Relaxed structures from a DFT study of interstitial H near the interface of SiO2 on Si(110)

They can include metastable forms and reference structures, such as a clean host or a free molecule. Learned potentials proposed many of the starting structures, and made any amorphous part.

A periodic cell (H7O73Si152, net moment 1 μB), relaxed in r2SCAN:
232
Lattice="10.8886 0 0 0 11.5491 0 -0.1241 0.8352 31.0585" pbc="T T T"
Si 1.543 4.109 0.519
Si 1.582 0.355 0.552
Si 7.956 2.175 0.622
Si 2.909 6.046 0.636
Si 7.99 6.095 0.63
Si 1.492 7.893 0.613
Si 2.961 2.234 0.732
Si 2.76 9.879 0.673
Si 8.103 9.949 0.734
Si 6.702 4.15 0.846
Si 6.72 8.049 0.847
Si 6.658 0.232 0.853
Si 9.824 9.919 2.28
Si 0.121 0.363 2.432
Si 9.527 2.204 2.425
Si 0.048 4.127 2.425
Si 9.539 6.055 2.442
Si 0.091 7.917 2.504
Si 4.077 6.054 2.684
Si 3.998 9.893 2.683
Si 5.35 0.257 2.767
Si 4.061 2.219 2.784
Si 5.412 4.133 2.772
Si 5.392 8.009 2.757
H 8.929 9.933 3.626
Si 8.196 2.193 4.447
Si 1.302 0.286 4.503
Si 1.29 4.135 4.471
Si 8.198 6.045 4.455
Si 1.308 7.972 4.536
Si 6.751 0.326 4.628
Si 2.641 2.216 4.617
Si 6.84 4.122 4.595
Si 2.663 6.048 4.556
Si 6.756 7.911 4.638
Si 2.644 9.903 4.577
Si 7.901 9.894 4.94
Si 10.847 0.278 6.448
Si 9.491 2.198 6.424
Si 10.844 4.127 6.425
Si 9.488 6.05 6.435
Si 5.378 0.301 6.52
Si 4.022 2.224 6.52
Si 5.427 4.121 6.494
Si 4.024 6.021 6.487
Si 5.378 7.943 6.527
Si 10.847 7.965 6.47
Si 4.044 9.898 6.479
Si 9.508 9.897 6.59
Si 1.325 0.269 8.383
Si 6.76 0.274 8.421
Si 2.667 2.207 8.43
Si 8.123 2.195 8.361
Si 1.299 4.12 8.378
Si 6.766 4.12 8.418
Si 2.671 6.03 8.407
Si 8.12 6.047 8.368
Si 1.326 7.965 8.397
Si 6.757 7.968 8.434
Si 2.687 9.892 8.408
Si 8.117 9.895 8.466
Si 4.037 2.194 10.342
Si 9.483 2.187 10.286
Si 5.402 4.118 10.337
Si 10.83 4.12 10.298
Si 4.041 6.042 10.326
Si 9.481 6.051 10.293
Si -0.035 7.967 10.331
Si 4.041 9.89 10.345
Si -0.04 11.814 10.312
Si 5.399 11.818 10.339
Si 5.402 7.966 10.36
Si 9.492 9.888 10.365
Si 8.121 2.184 12.209
Si 1.312 4.124 12.219
Si 2.682 6.043 12.243
Si 8.126 6.049 12.218
Si 1.315 11.808 12.246
Si 2.663 2.191 12.25
Si 6.771 4.118 12.25
Si 1.321 7.968 12.268
Si 6.765 7.975 12.289
Si 2.683 9.891 12.277
Si 8.138 9.887 12.276
Si 6.769 11.802 12.25
Si 4.053 2.175 14.144
Si 9.505 2.183 14.107
Si -0.042 4.114 14.141
Si 4.067 6.056 14.148
Si 9.485 6.05 14.134
Si 5.398 4.103 14.168
Si -0.034 7.966 14.205
Si 5.398 7.984 14.22
Si 4.021 9.895 14.231
Si 9.485 9.881 14.199
Si -0.037 11.806 14.177
Si 5.401 11.813 14.163
Si 8.197 2.19 16.038
Si 1.442 4.095 15.974
Si 8.061 6.042 16
Si 2.702 6.053 16.044
Si 2.756 2.155 16.086
Si 6.771 4.085 16.075
Si 8.064 9.896 16.075
Si 1.309 11.839 16.119
Si 6.77 11.845 16.07
Si 1.29 7.955 16.169
Si 6.692 7.977 16.197
Si 2.655 9.888 16.184
Si 9.489 5.931 17.82
Si 9.619 2.317 17.939
Si 0.159 4.181 17.875
Si 4.105 2.17 18.032
Si 5.439 4.1 18.032
Si 4.015 5.974 17.982
Si 10.676 7.95 18.02
Si 9.41 9.946 17.968
Si 5.444 11.786 18.011
Si -0.063 11.81 18.054
Si 5.274 7.926 18.159
Si 3.981 9.961 18.165
O 8.561 2.751 19.134
O 8.569 5.51 19.134
H 3.201 2.175 19.221
O 0.984 4.326 19.314
O 3.076 5.94 19.334
O 6.423 11.691 19.335
O 6.35 4.129 19.418
O 8.527 10.06 19.362
O 0.848 11.598 19.413
O 6.098 7.659 19.582
O 3.118 10.269 19.55
Si 7.94 4.133 19.717
Si 1.888 5.321 20.228
Si 0.271 7.915 20.308
Si 7.428 10.831 20.257
Si 1.76 10.65 20.364
O 1.018 6.553 20.809
O 1.05 9.26 20.776
H 9.831 7.941 20.946
Si 6.104 8.169 21.111
O 6.653 9.692 21.108
O 8.304 4.113 21.266
O 8.105 11.881 21.281
O 2.494 4.501 21.47
O 1.971 11.459 21.736
O 4.614 8.2 21.762
O 6.973 7.185 22.084
O 3.125 2.094 22.378
O 4.963 3.992 22.353
Si 3.371 3.686 22.527
Si 8.752 4.601 22.718
Si 7.718 0.841 22.767
O 6.631 2.028 22.757
O 9.202 6.164 22.782
Si 2.105 0.974 22.941
O 9.994 3.724 23.235
Si 8.106 7.265 23.26
O 0.73 1.689 23.411
Si 6.106 3.424 23.367
Si 4.435 8.329 23.368
O 8.413 8.863 23.408
O 9.049 1.28 23.545
O 7.019 11.174 23.534
O 7.392 4.385 23.594
O 3.186 9.261 23.747
Si 10.233 2.29 23.952
O 4.135 6.854 23.987
O 5.809 8.934 23.993
O 2.958 4.049 24.062
Si 7.222 9.714 24.147
O 2.695 11.763 24.249
H 0.351 9.214 24.622
O 0.777 10.073 24.609
Si 2.378 10.251 24.746
O 5.376 3.272 24.815
O 7.848 6.851 24.827
Si 3.934 3.799 25.342
Si 3.64 6.695 25.526
O 10.153 2.527 25.56
O 2.038 6.959 25.629
O 7.583 9.925 25.707
O 10.322 7.157 25.878
H 6.636 0.725 26.15
O 9.107 4.881 26.105
O 4.04 5.234 26.094
Si 8.844 6.477 26.054
O 3.32 2.681 26.314
O 4.405 7.848 26.35
O 2.857 9.995 26.278
Si 9.496 3.437 26.726
Si 0.831 7.033 26.698
Si 6.754 10.922 26.696
O 5.301 10.3 26.938
Si 4.085 9.274 27.048
O 8.16 2.8 27.395
O 8.192 7.039 27.418
O 1.421 1.306 27.55
Si 2.689 2.283 27.732
O 0.899 5.752 27.653
O 1.021 8.3 27.669
O 10.507 3.577 27.986
O 7.496 10.954 28.125
O 9.904 12.054 28.279
O 9.692 9.453 28.445
O 2.206 3.631 28.497
Si 0.82 4.46 28.596
O 3.883 8.888 28.612
O 3.761 1.489 28.654
O 7.407 4.956 28.694
Si 0.572 12.13 28.713
O 5.967 2.827 28.831
Si 7.485 3.357 28.759
Si 7.459 6.554 28.767
O 5.956 7.159 28.832
Si 0.359 9.191 28.823
Si 8.938 10.849 28.786
O 1.128 10.617 28.894
Si 4.8 7.991 29.609
Si 4.845 2.073 29.699
O 0.697 1.341 30.142
O 8.328 2.921 30.088
O 0.575 4.871 30.142
O 8.328 6.985 30.08
O 0.469 8.525 30.291
O 3.828 6.965 30.405
O 8.791 10.945 30.378
O 5.549 0.909 30.572
O 5.543 8.997 30.633
H 3.602 10.705 30.61
O 4.082 3.097 30.695
H 5.637 5.05 30.76

A periodic cell (H7O73Si152, net moment 1 μB), relaxed in r2SCAN:
232
Lattice="10.8886 0 0 0 11.5491 0 -0.1241 0.8352 31.0585" pbc="T T T"
Si 7.991 2.13 0.52
Si 1.514 4.089 0.522
Si 1.484 0.318 0.608
Si 7.96 6.063 0.624
Si 2.874 6.035 0.679
Si 1.452 7.895 0.676
Si 2.726 9.875 0.712
Si 6.659 0.215 0.787
Si 2.907 2.194 0.752
Si 6.717 4.091 0.837
Si 8.074 9.904 0.801
Si 6.687 8.019 0.858
H 7.807 1.916 2.432
Si 9.472 2.186 2.423
Si 0.021 4.117 2.433
Si 9.518 6.041 2.443
Si -0.008 0.282 2.495
Si 0.006 7.949 2.551
Si 9.537 9.889 2.622
Si 5.383 0.251 2.736
Si 4.09 6.016 2.694
Si 4.014 9.887 2.691
Si 4.063 2.193 2.773
Si 5.432 4.09 2.766
Si 5.387 7.98 2.779
Si 1.288 0.278 4.507
Si 8.227 2.189 4.545
Si 1.286 4.111 4.475
Si 8.197 6.035 4.459
Si 1.314 7.955 4.528
Si 6.834 0.27 4.58
Si 2.646 2.194 4.606
Si 6.856 4.105 4.598
Si 2.664 6.025 4.551
Si 6.833 7.96 4.603
Si 2.645 9.896 4.574
Si 8.186 9.889 4.564
Si -0.022 4.122 6.442
Si 9.507 6.042 6.429
Si -0.019 0.262 6.473
Si 5.434 0.267 6.479
Si 4.063 2.192 6.488
Si 9.53 2.189 6.503
Si 5.443 4.11 6.487
Si 4.065 6.03 6.459
Si -0.019 7.959 6.471
Si 5.428 7.96 6.494
Si 4.06 9.891 6.471
Si 9.517 9.887 6.495
Si 1.359 0.26 8.389
Si 6.779 0.262 8.409
Si 2.712 2.191 8.409
Si 8.138 2.188 8.401
Si 1.352 4.118 8.366
Si 6.783 4.115 8.415
Si 2.718 6.038 8.392
Si 8.14 6.043 8.361
Si 1.356 7.96 8.393
Si 6.775 7.963 8.424
Si 2.719 9.885 8.412
Si 8.14 9.885 8.406
Si 4.063 2.189 10.334
Si 9.512 2.185 10.308
Si -0.021 4.118 10.287
Si 5.424 4.115 10.336
Si 4.068 6.041 10.323
Si 9.508 6.044 10.283
Si -0.009 7.962 10.321
Si 4.065 9.884 10.349
Si 9.515 9.884 10.317
Si -0.014 11.809 10.311
Si 5.422 11.81 10.332
Si 5.429 7.965 10.358
Si 2.685 2.187 12.241
Si 8.147 2.184 12.225
Si 1.336 4.122 12.216
Si 6.793 4.116 12.248
Si 2.703 6.043 12.238
Si 8.152 6.044 12.213
Si 8.164 9.886 12.244
Si 1.336 11.804 12.247
Si 6.794 11.8 12.242
Si 1.339 7.966 12.265
Si 6.793 7.973 12.284
Si 2.704 9.888 12.279
Si 4.073 2.172 14.136
Si 9.525 2.182 14.123
Si -0.022 4.113 14.139
Si 9.505 6.049 14.133
Si 4.086 6.059 14.144
Si 5.415 4.103 14.161
Si -0.017 7.966 14.202
Si 5.422 7.984 14.218
Si 4.042 9.892 14.231
Si 9.503 9.881 14.182
Si -0.018 11.805 14.177
Si 5.423 11.811 14.157
Si 1.46 4.096 15.971
Si 8.078 6.041 15.999
Si 2.716 6.056 16.039
Si 2.771 2.153 16.078
Si 8.211 2.19 16.051
Si 6.786 4.085 16.069
Si 8.083 9.896 16.066
Si 1.324 11.837 16.12
Si 6.786 11.844 16.069
Si 1.303 7.958 16.17
Si 6.711 7.978 16.2
Si 2.673 9.888 16.185
Si 9.503 5.93 17.823
Si 0.175 4.182 17.874
Si 4.118 2.171 18.023
Si 9.632 2.321 17.953
Si 5.45 4.101 18.02
Si 4.028 5.977 17.977
Si 10.685 7.952 18.022
Si 9.418 9.951 17.973
Si 5.459 11.789 18.011
Si -0.049 11.811 18.057
Si 5.287 7.928 18.163
Si 3.996 9.963 18.168
O 8.586 5.511 19.138
H 3.213 2.177 19.212
O 8.593 2.758 19.163
O 1.002 4.326 19.31
O 3.088 5.946 19.327
O 6.434 11.706 19.338
O 6.364 4.125 19.402
O 8.529 10.074 19.364
O 0.864 11.597 19.414
O 6.091 7.658 19.596
O 3.134 10.27 19.554
Si 7.947 4.138 19.725
Si 1.904 5.323 20.224
Si 0.283 7.913 20.31
Si 7.429 10.838 20.265
Si 1.774 10.65 20.367
O 1.03 6.552 20.808
O 1.064 9.258 20.775
H 9.844 7.94 20.951
Si 6.101 8.176 21.123
O 6.646 9.7 21.109
O 8.263 4.138 21.284
O 8.094 11.876 21.31
O 2.513 4.502 21.462
O 1.978 11.457 21.74
O 4.617 8.207 21.79
O 6.978 7.197 22.091
O 3.128 2.094 22.378
O 4.97 3.988 22.374
Si 3.376 3.686 22.529
Si 8.736 4.603 22.735
Si 7.714 0.832 22.8
O 6.624 2.016 22.795
O 9.193 6.165 22.806
Si 2.107 0.976 22.943
O 9.988 3.721 23.216
Si 8.102 7.275 23.273
O 0.731 1.694 23.407
Si 6.099 3.414 23.401
Si 4.44 8.33 23.397
O 8.413 8.871 23.432
O 9.053 1.277 23.559
O 7.39 4.369 23.63
O 7.026 11.172 23.589
O 3.193 9.266 23.77
Si 10.234 2.295 23.948
O 4.129 6.854 24.01
O 5.814 8.929 24.029
O 2.944 4.05 24.058
Si 7.227 9.709 24.197
O 2.692 11.77 24.254
O 0.776 10.08 24.61
H 0.345 9.224 24.655
O 5.348 3.263 24.84
O 7.826 6.863 24.836
Si 2.376 10.259 24.757
Si 3.898 3.788 25.352
Si 3.611 6.686 25.541
O 10.156 2.554 25.553
O 2.006 6.941 25.628
O 7.596 9.898 25.76
O 10.295 7.2 25.909
O 9.112 4.913 26.101
O 4.004 5.222 26.109
Si 8.821 6.503 26.067
O 3.251 2.668 26.303
O 2.847 10.013 26.293
H 6.722 12.241 26.315
O 4.36 7.837 26.38
Si 9.463 3.453 26.706
Si 0.81 7.027 26.709
Si 6.778 10.861 26.794
O 5.297 10.277 26.949
Si 4.061 9.274 27.067
O 8.088 2.824 27.3
O 8.141 7.053 27.421
O 1.339 1.29 27.562
O 0.85 5.732 27.647
Si 2.621 2.256 27.72
O 1.049 8.277 27.693
O 10.439 3.57 27.998
O 7.473 10.797 28.253
O 9.845 11.99 28.347
O 2.148 3.605 28.491
O 9.706 9.384 28.493
O 3.696 1.447 28.626
Si 0.768 4.444 28.596
O 7.306 4.956 28.629
O 3.847 8.909 28.633
Si 7.39 3.357 28.665
Si 0.523 12.102 28.743
O 5.871 2.827 28.763
Si 7.398 6.549 28.757
O 5.904 7.17 28.852
Si 0.381 9.157 28.854
O 1.115 10.601 28.918
Si 8.935 10.754 28.888
Si 4.747 7.998 29.632
Si 4.789 2.038 29.66
O 8.259 2.897 29.958
O 0.546 4.862 30.145
O 8.287 6.94 30.071
O 0.655 1.316 30.17
O 0.497 8.49 30.319
O 3.757 6.982 30.42
O 5.55 0.89 30.506
O 8.874 10.826 30.497
H 3.533 10.728 30.619
O 4.005 3.015 30.688
O 5.49 8.991 30.665
H 5.636 5.002 30.76

A periodic cell (H7O73Si152, net moment 1 μB), relaxed in r2SCAN:
232
Lattice="10.8886 0 0 0 11.5491 0 -0.1241 0.8352 31.0585" pbc="T T T"
Si 1.525 4.102 0.526
Si 1.516 0.326 0.593
Si 7.932 2.162 0.622
Si 7.966 6.084 0.635
Si 2.876 6.049 0.672
Si 1.449 7.899 0.654
Si 2.731 9.873 0.688
Si 6.631 0.214 0.833
Si 2.915 2.211 0.75
Si 6.678 4.136 0.843
Si 8.072 9.929 0.785
Si 6.694 8.037 0.85
Si 9.504 2.187 2.429
Si 0.031 4.105 2.428
Si 9.526 6.033 2.443
Si 0.028 0.289 2.467
Si 0.017 7.936 2.538
Si 9.576 9.883 2.565
Si 5.325 0.259 2.748
Si 4.079 6.055 2.695
Si 3.988 9.886 2.683
Si 4.045 2.223 2.781
Si 5.404 4.13 2.778
Si 5.396 8.01 2.774
Si 8.172 2.205 4.446
Si 1.288 0.274 4.5
Si 1.288 4.125 4.469
Si 8.197 6.066 4.453
Si 1.303 7.961 4.53
Si 8.263 10.018 4.546
H 9.194 11.377 4.49
Si 6.764 0.306 4.575
Si 2.633 2.201 4.614
Si 6.841 4.145 4.593
Si 2.659 6.042 4.554
Si 6.843 8 4.597
Si 2.638 9.896 4.576
Si 9.495 2.183 6.414
Si 10.847 4.115 6.421
Si 9.498 6.042 6.427
Si 5.404 0.28 6.491
Si 10.86 0.264 6.463
Si 4.051 2.213 6.493
Si 5.436 4.128 6.485
Si 4.064 6.048 6.456
Si -0.023 7.95 6.478
Si 5.434 7.979 6.487
Si 4.05 9.896 6.471
Si 9.527 9.876 6.533
Si 1.353 0.279 8.381
Si 6.773 0.273 8.403
Si 2.704 2.208 8.413
Si 8.137 2.197 8.351
Si 1.335 4.126 8.352
Si 6.777 4.121 8.41
Si 2.711 6.045 8.386
Si 8.133 6.049 8.358
Si 1.352 7.967 8.396
Si 6.768 7.968 8.424
Si 2.706 9.897 8.408
Si 8.127 9.89 8.417
Si 4.059 2.2 10.334
Si 9.504 2.195 10.274
Si -0.029 4.127 10.278
Si 5.421 4.123 10.334
Si 4.06 6.045 10.318
Si 9.5 6.052 10.279
Si -0.016 7.97 10.319
Si 4.058 9.894 10.343
Si 9.512 9.894 10.319
Si -0.019 11.82 10.303
Si 5.417 11.82 10.327
Si 5.418 7.971 10.354
Si 2.68 2.196 12.239
Si 8.143 2.192 12.2
Si 1.329 4.13 12.208
Si 6.79 4.124 12.245
Si 2.697 6.05 12.233
Si 8.147 6.053 12.209
Si 8.159 9.894 12.243
Si 1.329 11.814 12.24
Si 6.789 11.81 12.236
Si 1.335 7.974 12.261
Si 6.786 7.982 12.278
Si 2.698 9.897 12.273
Si 4.069 2.181 14.134
Si 9.52 2.189 14.104
Si -0.027 4.121 14.132
Si 4.082 6.065 14.139
Si 9.501 6.058 14.128
Si 5.412 4.11 14.159
Si -0.02 7.973 14.199
Si 5.417 7.992 14.213
Si 4.037 9.901 14.226
Si 9.499 9.889 14.179
Si -0.022 11.813 14.171
Si 5.419 11.819 14.152
Si 8.208 2.197 16.034
Si 1.457 4.103 15.964
Si 8.073 6.049 15.994
Si 2.715 6.062 16.035
Si 2.77 2.162 16.076
Si 6.782 4.092 16.067
Si 8.078 9.903 16.061
Si 1.323 11.845 16.114
Si 6.782 11.851 16.064
Si 1.302 7.965 16.165
Si 6.705 7.986 16.195
Si 2.671 9.896 16.181
Si 9.5 5.937 17.816
Si 9.63 2.326 17.937
Si 0.171 4.189 17.865
Si 4.117 2.178 18.023
Si 5.452 4.108 18.024
Si 4.027 5.982 17.976
Si 10.682 7.958 18.015
Si 9.418 9.957 17.964
Si -0.05 11.818 18.05
Si 5.457 11.794 18.008
Si 5.284 7.935 18.161
Si 3.991 9.971 18.167
O 8.583 2.76 19.141
O 8.585 5.516 19.133
H 3.211 2.183 19.211
O 0.996 4.333 19.303
O 3.085 5.948 19.325
O 6.432 11.706 19.335
O 6.365 4.134 19.408
O 8.533 10.08 19.358
O 0.858 11.606 19.41
O 6.095 7.664 19.591
O 3.128 10.281 19.552
Si 7.952 4.141 19.718
Si 1.897 5.328 20.218
Si 0.277 7.92 20.304
Si 7.434 10.842 20.259
Si 1.766 10.658 20.364
O 1.025 6.558 20.801
O 1.057 9.265 20.769
H 9.839 7.945 20.947
Si 6.107 8.18 21.118
O 6.658 9.701 21.106
O 8.296 4.127 21.272
O 8.099 11.884 21.3
O 2.501 4.506 21.459
O 1.964 11.462 21.741
O 4.622 8.215 21.781
O 6.979 7.199 22.091
O 3.114 2.099 22.376
O 4.961 3.987 22.358
Si 3.366 3.689 22.523
Si 8.742 4.604 22.729
Si 7.712 0.836 22.789
O 6.62 2.02 22.782
O 9.195 6.166 22.801
Si 2.096 0.979 22.946
O 9.984 3.725 23.242
Si 8.101 7.271 23.276
O 0.723 1.694 23.422
Si 6.095 3.42 23.382
Si 4.441 8.336 23.387
O 8.415 8.866 23.44
O 9.044 1.28 23.56
O 7.382 4.379 23.604
O 7.023 11.171 23.569
O 3.195 9.273 23.762
Si 10.225 2.294 23.964
O 4.126 6.859 23.997
O 5.815 8.93 24.024
O 2.944 4.057 24.053
Si 7.226 9.714 24.189
O 2.691 11.773 24.254
H 0.354 9.218 24.624
O 0.779 10.078 24.611
O 5.353 3.275 24.826
O 7.828 6.849 24.838
Si 2.379 10.261 24.754
Si 3.905 3.8 25.343
Si 3.617 6.697 25.53
O 10.14 2.535 25.572
O 2.013 6.963 25.625
O 7.59 9.92 25.751
O 10.296 7.163 25.901
O 9.086 4.885 26.121
O 4.008 5.233 26.099
Si 8.818 6.479 26.07
H 6.68 0.713 26.26
O 3.271 2.68 26.302
O 2.854 10.011 26.289
O 4.378 7.846 26.362
Si 9.473 3.438 26.738
Si 0.813 7.03 26.704
Si 6.767 10.895 26.769
O 5.301 10.286 26.96
Si 4.071 9.274 27.061
O 8.133 2.798 27.398
O 8.149 7.04 27.426
O 1.379 1.297 27.561
O 0.887 5.74 27.647
Si 2.654 2.271 27.725
O 1.017 8.291 27.681
O 10.479 3.578 28.003
O 7.479 10.879 28.22
O 9.87 12.025 28.328
O 2.181 3.617 28.5
O 9.686 9.423 28.488
O 3.74 1.473 28.626
Si 0.802 4.457 28.601
O 3.855 8.89 28.622
O 7.379 4.951 28.702
Si 0.546 12.117 28.734
O 5.931 2.833 28.838
Si 7.453 3.352 28.762
Si 7.422 6.55 28.776
Si 0.359 9.174 28.845
O 5.913 7.142 28.852
O 1.115 10.607 28.91
Si 8.934 10.809 28.866
Si 4.761 7.986 29.623
Si 4.81 2.052 29.688
O 8.3 2.909 30.085
O 0.565 4.88 30.144
O 8.298 6.981 30.084
O 0.678 1.332 30.159
O 0.474 8.503 30.309
O 3.769 6.98 30.42
O 5.533 0.888 30.545
O 8.848 10.899 30.472
O 5.511 8.987 30.644
H 3.556 10.7 30.611
O 4.022 3.041 30.698
H 5.596 5.034 30.769

A periodic cell (H7O73Si152, charge +1), relaxed in r2SCAN:
232
Lattice="10.8886 0 0 0 11.5491 0 -0.1241 0.8352 31.0585" pbc="T T T"
Si 1.602 0.376 0.54
Si 1.518 4.106 0.514
Si 7.932 2.146 0.589
Si 7.957 6.064 0.615
Si 1.434 7.904 0.639
Si 2.976 2.259 0.722
Si 2.861 6.044 0.667
Si 2.727 9.872 0.693
Si 7.998 9.881 0.744
Si 6.618 0.209 0.826
Si 6.677 4.119 0.834
Si 6.636 7.989 0.829
H 10.313 10.787 2.265
Si 9.469 2.24 2.427
Si 0.048 4.11 2.431
Si 9.5 6.001 2.442
Si 0.24 0.597 2.483
Si 0.028 7.868 2.552
Si 9.321 9.579 2.636
Si 4.066 6.033 2.689
Si 3.994 9.882 2.682
Si 5.346 0.246 2.761
Si 4.063 2.212 2.778
Si 5.413 4.12 2.776
Si 5.375 7.985 2.774
Si 8.186 2.189 4.466
Si 1.288 4.126 4.482
Si 8.192 6.025 4.465
Si 1.302 7.954 4.549
Si 1.334 0.289 4.561
Si 6.806 0.275 4.578
Si 2.664 2.225 4.624
Si 6.832 4.113 4.602
Si 2.663 6.036 4.559
Si 6.806 7.937 4.609
Si 2.647 9.883 4.572
Si 8.138 9.884 4.63
Si 9.498 2.197 6.432
Si 10.854 4.121 6.435
Si 9.496 6.041 6.437
Si 5.425 0.269 6.49
Si 10.848 0.276 6.475
Si 4.069 2.203 6.508
Si 5.44 4.12 6.501
Si 4.054 6.03 6.47
Si 5.415 7.957 6.508
Si 10.86 7.953 6.486
Si 4.054 9.891 6.476
Si 9.521 9.885 6.518
Si 1.347 0.267 8.391
Si 6.774 0.268 8.414
Si 2.702 2.196 8.417
Si 8.134 2.194 8.366
Si 1.337 4.117 8.366
Si 6.779 4.12 8.424
Si 2.705 6.037 8.398
Si 8.133 6.046 8.37
Si 1.349 7.962 8.402
Si 6.771 7.966 8.431
Si 2.707 9.89 8.412
Si 8.132 9.891 8.419
Si 4.056 2.193 10.34
Si 9.504 2.19 10.286
Si -0.03 4.121 10.289
Si 5.417 4.118 10.342
Si 4.06 6.043 10.325
Si 9.503 6.048 10.289
Si -0.016 7.967 10.329
Si 4.057 9.891 10.349
Si 9.511 9.888 10.326
Si -0.023 11.815 10.314
Si 5.415 11.816 10.335
Si 5.419 7.969 10.36
Si 2.679 2.193 12.247
Si 8.14 2.189 12.21
Si 1.33 4.127 12.217
Si 2.697 6.047 12.241
Si 8.145 6.049 12.216
Si 8.157 9.89 12.249
Si 1.331 11.81 12.248
Si 6.788 11.806 12.244
Si 6.788 4.12 12.253
Si 1.336 7.971 12.27
Si 6.785 7.978 12.286
Si 2.698 9.894 12.28
Si 4.069 2.178 14.14
Si 9.52 2.188 14.111
Si -0.027 4.119 14.139
Si 4.083 6.063 14.145
Si 9.501 6.055 14.133
Si 5.411 4.108 14.167
Si -0.021 7.971 14.205
Si 5.416 7.989 14.219
Si 4.038 9.899 14.231
Si 9.499 9.887 14.184
Si -0.024 11.811 14.177
Si 5.418 11.817 14.159
Si 8.208 2.196 16.042
Si 1.457 4.102 15.97
Si 8.073 6.047 15.997
Si 2.714 6.061 16.04
Si 2.769 2.16 16.081
Si 6.782 4.091 16.074
Si 8.078 9.902 16.065
Si 1.322 11.844 16.119
Si 6.783 11.851 16.069
Si 1.301 7.964 16.171
Si 6.708 7.984 16.198
Si 2.67 9.895 16.184
Si 9.501 5.938 17.819
Si 9.631 2.326 17.945
Si 0.171 4.189 17.871
Si 4.115 2.177 18.028
Si 5.448 4.107 18.031
Si 4.027 5.984 17.98
Si 10.683 7.959 18.021
Si 9.418 9.956 17.969
Si 5.456 11.795 18.014
Si -0.051 11.817 18.056
Si 5.286 7.935 18.162
Si 3.994 9.969 18.168
O 8.582 2.762 19.145
O 8.579 5.518 19.13
H 3.205 2.181 19.213
O 0.999 4.333 19.306
O 3.081 5.958 19.325
O 6.435 11.71 19.337
O 6.362 4.133 19.412
O 8.53 10.079 19.359
O 0.861 11.603 19.412
O 3.127 10.272 19.55
O 6.099 7.67 19.59
Si 7.949 4.143 19.721
Si 1.898 5.331 20.222
Si 0.277 7.92 20.311
Si 7.434 10.845 20.263
Si 1.77 10.654 20.365
O 1.022 6.557 20.807
O 1.057 9.264 20.777
H 9.836 7.947 20.948
Si 6.105 8.186 21.117
O 6.656 9.707 21.112
O 8.296 4.138 21.274
O 8.103 11.883 21.305
O 2.51 4.51 21.459
O 1.978 11.46 21.739
O 4.618 8.223 21.776
O 6.974 7.206 22.094
O 3.132 2.1 22.367
O 4.971 3.997 22.363
Si 3.378 3.691 22.519
Si 8.748 4.612 22.729
Si 7.72 0.842 22.792
O 6.626 2.023 22.781
O 9.195 6.177 22.807
Si 2.112 0.984 22.936
O 9.998 3.739 23.233
Si 8.095 7.278 23.276
O 0.737 1.702 23.405
Si 6.106 3.423 23.383
Si 4.435 8.342 23.381
O 8.408 8.872 23.455
O 9.055 1.294 23.555
O 7.395 4.378 23.612
O 7.037 11.184 23.59
O 3.18 9.268 23.755
Si 10.242 2.304 23.945
O 4.126 6.863 23.989
O 5.801 8.949 24.026
O 2.95 4.051 24.052
Si 7.218 9.721 24.2
O 2.701 11.781 24.251
H 0.367 9.229 24.495
O 0.776 10.087 24.623
Si 2.378 10.27 24.744
O 5.362 3.276 24.829
O 7.814 6.851 24.837
Si 3.914 3.801 25.337
Si 3.615 6.695 25.519
O 10.168 2.546 25.558
O 2.009 6.955 25.62
O 7.566 9.916 25.771
O 10.286 7.169 25.902
O 9.085 4.889 26.113
O 4.01 5.235 26.096
Si 8.81 6.482 26.06
H 6.651 0.706 26.294
O 3.281 2.685 26.308
O 2.86 10.026 26.28
O 4.374 7.846 26.354
Si 9.487 3.443 26.713
Si 0.809 7.041 26.693
Si 6.752 10.886 26.796
O 5.295 10.269 27.028
Si 4.054 9.267 27.058
O 8.151 2.79 27.373
O 8.134 7.032 27.421
O 1.369 1.311 27.56
Si 2.646 2.285 27.72
O 0.879 5.77 27.666
O 1.021 8.312 27.66
O 10.479 3.588 27.993
O 7.476 10.881 28.249
O 9.86 12.036 28.365
O 2.176 3.631 28.501
O 9.689 9.428 28.486
O 3.714 1.484 28.646
Si 0.795 4.47 28.592
O 3.807 8.852 28.613
Si 7.466 3.335 28.731
O 7.372 4.933 28.704
Si 0.543 12.129 28.733
O 5.953 2.791 28.804
Si 7.405 6.533 28.76
O 5.892 7.114 28.85
Si 0.365 9.183 28.826
O 1.113 10.621 28.922
Si 8.934 10.804 28.879
Si 4.718 7.946 29.598
Si 4.818 2.059 29.669
O 8.308 2.891 30.065
O 0.55 4.87 30.147
O 8.282 6.973 30.071
O 0.685 1.353 30.16
O 0.477 8.504 30.293
O 3.732 6.936 30.403
O 8.86 10.862 30.5
O 5.506 0.891 30.555
O 5.442 8.944 30.644
H 3.532 10.691 30.6
O 4.081 3.096 30.677
H 5.598 5.033 30.761
